Relaxed surfaces of MgHfZnO4 (P4122)

Miller indices refer to the conventional cell with roughly a = 6.2 Å, c = 8.6 Å. A slab's termination, or an adsorbate's site, needn't be the most stable one. Unless it was free, the lattice is the bulk crystal's, which may come from another functional.

A (110) slab (12 Hf, 12 Mg, 48 O and 12 Zn atoms), relaxed in r2SCAN:
84
Lattice="8.6244 0 0 0 8.6786 0 0 0 28.0179" pbc="T T F"
Zn 5.414 2.061 8.246
O 4.124 0.855 8.283
O 0.046 1.233 8.515
O 6.308 7.497 8.537
O 2.106 3.097 8.565
Mg 0.081 3.265 8.592
O 6.581 3.351 8.615
O 8.428 5.223 8.64
O 4.435 5.445 8.551
Mg 6.456 5.458 8.582
Hf 1.996 1.104 8.759
Hf 4.32 7.396 8.777
O 2.317 7.768 8.761
Zn 7.547 8.63 9.522
Zn 3.206 4.319 9.57
Hf 0.056 5.553 10.533
O 2.255 1.052 10.723
O 6.339 1.178 10.717
O 8.567 3.367 10.725
O 6.564 5.317 10.72
O 4.256 7.647 10.738
Hf 6.521 3.222 10.764
O 0.085 7.556 10.775
Mg 2.16 7.667 10.835
Mg 4.292 0.997 10.942
O 4.412 3.143 10.864
O 2.105 5.507 10.857
Zn 1.079 2.193 11.869
Zn 5.419 6.479 11.876
Mg 6.471 0.982 12.815
O 6.398 3.159 12.83
O 0.085 5.519 12.787
Mg 8.61 7.659 12.812
O 4.398 1.142 12.924
O 2.089 7.539 12.879
O 8.541 1.035 12.968
Hf 4.298 3.174 13.032
O 2.241 3.364 13.021
O 4.237 5.301 13.017
Hf 2.137 5.516 12.996
O 6.542 7.644 12.991
Zn 7.576 4.386 13.979
Zn 3.263 8.632 14.038
O 6.554 0.975 14.997
Hf 8.61 1.165 14.986
O 4.229 3.304 15.05
O 2.23 5.374 15.027
Hf 6.449 7.502 15.022
O 8.549 7.717 15.001
O 0.086 3.197 15.094
O 6.401 5.479 15.139
O 2.085 1.18 15.187
Mg 2.158 3.357 15.203
Mg 4.298 5.359 15.206
O 4.397 7.499 15.231
Zn 5.391 2.146 16.149
Zn 1.107 6.539 16.142
Mg 8.604 3.343 17.076
O 0.1 1.196 17.154
Mg 6.472 5.351 17.183
O 4.397 5.462 17.243
O 6.418 7.511 17.161
O 4.254 0.973 17.293
Hf 2.208 1.117 17.254
O 2.027 3.161 17.3
O 6.567 3.287 17.295
O 8.568 5.371 17.28
O 2.252 7.701 17.298
Hf 4.368 7.464 17.485
Zn 7.518 0.02 18.447
Zn 3.234 4.387 18.496
Hf 0.008 5.622 19.241
Hf 6.308 3.235 19.259
O 6.629 5.25 19.256
O 2.269 0.988 19.402
Mg 4.394 1.075 19.426
Mg 2.144 7.56 19.436
O 4.115 7.795 19.378
O 6.418 1.242 19.453
O 4.358 3.106 19.503
O 1.995 5.521 19.48
O 0.123 7.573 19.466
O 8.436 3.484 19.735
Zn 1.102 2.278 19.771

A (110) slab (12 Hf, 12 Mg, 48 O and 12 Zn atoms), relaxed in r2SCAN with the first 28 atoms held:
84
Lattice="8.6244 0 0 0 8.6786 0 0 0 27.0511" pbc="T T F"
Zn 1.078 2.187 11.839
Zn 5.39 6.491 11.839
Mg 6.468 0.996 12.836
O 6.39 3.165 12.806
O 0.079 5.513 12.806
Mg 0 7.682 12.836
O 4.389 1.137 12.885
O 2.079 7.541 12.885
O 8.547 1.046 12.976
Hf 4.312 3.156 13.022
O 2.235 3.373 13.013
O 4.234 5.306 13.013
Hf 2.156 5.522 13.022
O 6.545 7.633 12.976
Zn 3.234 0 14.027
Zn 7.546 4.339 13.991
O 6.547 0.967 15.005
Hf 0 1.183 14.996
O 4.235 3.294 15.041
O 2.233 5.385 15.041
Hf 6.468 7.496 14.996
O 8.546 7.712 15.005
O 0.077 3.202 15.133
O 6.391 5.476 15.133
O 2.078 1.174 15.212
Mg 2.156 3.343 15.182
Mg 4.312 5.336 15.182
O 4.391 7.505 15.212
Zn 5.466 2.114 8.021
Zn 1.003 6.564 8.021
O 4.151 0.893 8.313
O 2.317 7.786 8.313
O 0.097 1.207 8.474
O 2.075 3.178 8.491
O 4.393 5.501 8.491
O 6.372 7.471 8.474
Mg 0.046 3.254 8.589
O 6.626 3.394 8.584
O 8.467 5.284 8.584
Mg 6.423 5.424 8.589
Hf 2.056 1.22 8.685
Hf 4.413 7.459 8.685
Zn 7.546 0 9.544
Zn 3.234 4.339 9.598
O 2.257 1.024 10.618
O 4.211 7.654 10.618
O 6.349 1.157 10.672
O 8.555 3.374 10.657
O 6.538 5.305 10.657
O 0.12 7.521 10.672
O 4.41 3.137 10.758
Hf 6.478 3.175 10.759
O 2.059 5.542 10.758
Hf 8.615 5.504 10.759
Mg 4.299 0.999 10.916
Mg 2.169 7.68 10.916
Zn 5.368 2.098 16.263
Zn 1.101 6.581 16.263
O 0.061 1.17 17.087
O 6.408 7.508 17.087
O 2.076 3.204 17.196
Mg 0.014 3.314 17.217
O 6.542 3.295 17.235
Mg 6.455 5.365 17.217
O 8.551 5.383 17.235
O 4.393 5.475 17.196
O 4.213 0.959 17.281
O 2.256 7.72 17.281
Hf 2.135 1.19 17.481
Hf 4.333 7.488 17.481
Zn 7.546 0 18.503
Zn 3.234 4.339 18.51
Hf 6.396 3.164 19.217
Hf 0.072 5.514 19.217
O 8.456 3.443 19.286
O 6.637 5.235 19.286
O 2.318 0.927 19.385
O 6.36 1.179 19.415
O 4.418 3.119 19.441
O 2.051 5.56 19.441
O 0.108 7.5 19.415
O 4.15 7.752 19.385
Mg 4.335 1.079 19.483
Mg 2.133 7.6 19.483

A (001) slab (16 Hf, 16 Mg, 64 O and 16 Zn atoms), relaxed in r2SCAN:
112
Lattice="8.6786 0 0 0 8.6786 0 0 0 32.2489" pbc="T T F"
Zn 4.308 2.146 8.296
O 1.079 1.204 8.513
O 7.694 3.072 8.518
O 3.103 3.414 8.469
O 3.462 7.49 8.487
O 5.561 0.935 8.633
Mg 7.736 1.021 8.645
O 5.336 5.422 8.551
Mg 3.313 5.454 8.624
Hf 0.975 3.18 8.711
O 1.28 5.22 8.698
Hf 5.48 7.37 8.735
O 7.407 7.777 8.679
Zn 2.161 8.57 9.417
Zn 6.566 4.301 9.547
O 7.554 1.05 10.721
O 1.161 3.349 10.686
O 3.194 5.38 10.706
Hf 1.168 5.585 10.668
O 5.499 7.68 10.717
Mg 7.713 7.688 10.682
O 3.409 1.216 10.784
Hf 5.56 1.155 10.83
O 5.36 3.169 10.757
Mg 3.31 3.379 10.789
O 7.714 5.51 10.792
O 1.061 7.576 10.792
Zn 8.671 2.182 11.865
Zn 4.304 6.493 11.867
O 5.309 1.171 12.843
O 3.288 3.198 12.827
O 0.963 5.512 12.793
O 7.633 7.539 12.798
Hf 3.131 1.172 12.855
Mg 5.324 3.349 12.903
Hf 7.506 5.519 12.861
Mg 0.994 7.671 12.887
O 1.13 1.039 12.984
O 7.484 3.368 12.968
O 5.479 5.373 12.975
O 3.157 7.72 12.972
Zn 2.142 4.362 13.958
Zn 6.52 8.658 13.991
O 3.165 0.976 14.951
Hf 7.492 3.169 15.049
O 5.474 3.3 14.977
Mg 5.34 5.346 15.044
O 7.51 5.31 14.957
O 1.136 7.636 14.972
Mg 1.001 1.003 15.055
O 7.636 1.146 15.126
O 0.963 3.177 15.122
O 3.292 5.49 15.119
Hf 3.153 7.513 15.055
O 5.308 7.509 15.123
Zn 4.336 2.148 16.12
Zn 0.003 6.487 16.129
O 1.047 1.151 17.13
O 7.71 3.169 17.126
O 5.382 5.485 17.123
O 3.376 7.516 17.127
Mg 7.678 1.007 17.205
Hf 1.186 3.174 17.194
Mg 3.339 5.342 17.194
Hf 5.526 7.509 17.2
O 5.508 0.971 17.292
O 3.203 3.297 17.277
O 1.174 5.315 17.298
O 7.544 7.639 17.272
Zn 2.197 0.023 18.291
Zn 6.498 4.319 18.258
O 7.538 1.033 19.274
O 1.182 3.38 19.277
O 3.21 5.378 19.265
O 5.534 7.707 19.28
Mg 7.694 7.688 19.346
Hf 5.512 1.18 19.388
Mg 3.345 3.332 19.362
Hf 1.209 5.512 19.394
O 7.709 5.51 19.406
O 1.051 7.537 19.422
O 3.376 1.173 19.456
O 5.385 3.2 19.45
Zn 0.035 2.154 20.382
Zn 4.347 6.521 20.384
Hf 7.458 5.494 21.419
O 1.145 1.04 21.543
O 5.304 1.171 21.457
O 3.279 3.236 21.457
O 7.519 3.341 21.532
O 5.464 5.39 21.528
O 0.93 5.555 21.465
O 7.658 7.508 21.492
Mg 1.029 7.718 21.46
Hf 3.172 1.246 21.581
Mg 5.305 3.349 21.567
O 3.178 7.688 21.563
Zn 6.452 8.64 22.702
Zn 2.178 4.231 22.832
Hf 7.537 3.031 23.514
Hf 3.364 7.519 23.538
O 3.06 0.88 23.551
Mg 1.026 1.114 23.625
O 5.611 3.438 23.57
O 7.457 5.275 23.616
Mg 5.282 5.361 23.604
O 7.682 1.083 23.698
O 3.26 5.543 23.736
O 5.324 7.412 23.731
O 0.877 3.151 23.762
O 1.236 7.754 23.78
Zn 0.032 6.485 23.953

A (210) slab (16 Hf, 16 Mg, 64 O and 16 Zn atoms), relaxed in r2SCAN:
112
Lattice="8.6244 0 0 0 13.7221 0 0 0 27.2258" pbc="T T F"
O 6.416 12.387 7.46
Mg 6.415 0.513 7.902
O 4.485 0.862 8.134
O 8.246 1.108 8.286
O 6.277 3.224 8.639
O 6.188 9.568 8.803
Mg 4.313 9.579 8.942
Hf 4.355 2.651 8.986
O 2.347 2.939 8.972
Zn 8.213 2.926 9.14
Hf 6.56 11.514 9.108
Zn 3.62 13.251 9.168
O 0.117 4.857 9.356
O 4.285 11.475 9.493
O 8.579 11.746 9.485
O 4.193 4.705 9.639
Zn 6.273 4.916 9.595
Hf 2.119 4.839 9.744
Hf 8.601 0.098 9.934
O 2.025 6.822 10.062
O 6.519 13.527 10.055
O 6.622 6.742 10.244
Mg 0.027 6.788 10.174
O 2.103 0.026 10.276
Mg 6.422 8.774 10.619
Zn 0.718 10.485 10.656
O 8.507 8.769 10.825
O 4.255 8.966 10.77
O 0.144 1.917 10.856
O 4.256 2.081 10.868
Mg 2.143 2.079 10.957
O 6.376 10.853 11.383
Zn 5.486 0.618 11.541
Zn 3.146 7.504 11.51
O 2.194 4.093 11.566
Hf 4.369 10.877 11.616
Mg 4.246 4.001 11.698
O 6.243 4.228 11.655
O 2.22 11.043 11.704
O 0.067 13.147 12.118
Hf 6.406 6.127 12.209
O 8.507 6.292 12.238
O 4.216 12.884 12.218
Hf 2.112 13.1 12.346
O 4.308 6.087 12.394
O 6.48 8.18 12.748
Mg 8.584 1.482 12.792
Hf 8.557 8.343 12.839
O 2.064 1.326 12.879
Zn 7.474 11.714 12.853
O 6.539 1.385 13.005
Zn 1.003 4.81 12.983
O 2.018 8.269 13.017
Mg 6.45 3.374 13.485
O 0.032 10.239 13.542
O 4.2 10.362 13.557
O 8.512 3.36 13.669
O 4.344 3.483 13.684
Mg 2.138 10.348 13.741
O 6.33 5.453 14.209
Zn 5.315 8.912 14.243
O 2.227 12.337 14.221
O 6.376 12.396 14.347
Zn 3.162 2.008 14.373
Hf 4.245 5.379 14.387
Mg 4.271 12.24 14.434
O 2.168 5.542 14.478
O 8.621 7.635 14.832
Hf 6.424 0.622 14.88
O 8.528 0.838 15.008
O 4.194 7.43 14.988
Hf 2.094 7.595 15.017
O 4.379 0.575 15.108
O 6.532 2.679 15.522
Mg 8.558 9.721 15.528
Hf 0.057 2.845 15.61
O 1.931 9.494 15.571
Zn 7.458 6.218 15.715
O 6.506 9.629 15.66
Zn 1.174 13.104 15.685
O 2.064 2.87 15.843
Mg 6.456 11.643 16.269
O 4.195 4.953 16.401
O 8.568 11.641 16.357
O 4.456 11.805 16.37
O 8.567 4.756 16.456
Zn 5.03 3.237 16.569
Mg 2.11 4.948 16.607
O 6.415 13.696 16.95
O 2.31 6.98 16.982
Mg 4.339 6.934 17.052
O 2.207 0.196 17.17
O 6.337 6.9 17.164
Hf 4.289 13.624 17.292
Hf 6.431 8.883 17.481
Zn 1.961 8.806 17.631
O 8.505 9.017 17.587
O 4.267 1.976 17.74
O 8.597 2.247 17.732
O 4.43 8.865 17.87
Zn 7.932 0.471 18.058
Hf 2.248 2.208 18.118
Zn 3.901 10.796 18.086
Hf 0.043 11.071 18.24
Mg 0.001 4.143 18.284
O 6.659 10.783 18.254
O 1.876 4.154 18.423
O 1.964 10.498 18.587
O 3.933 12.614 18.94
O 0.173 12.86 19.092
Mg 2.103 13.209 19.323
O 2.103 1.335 19.765
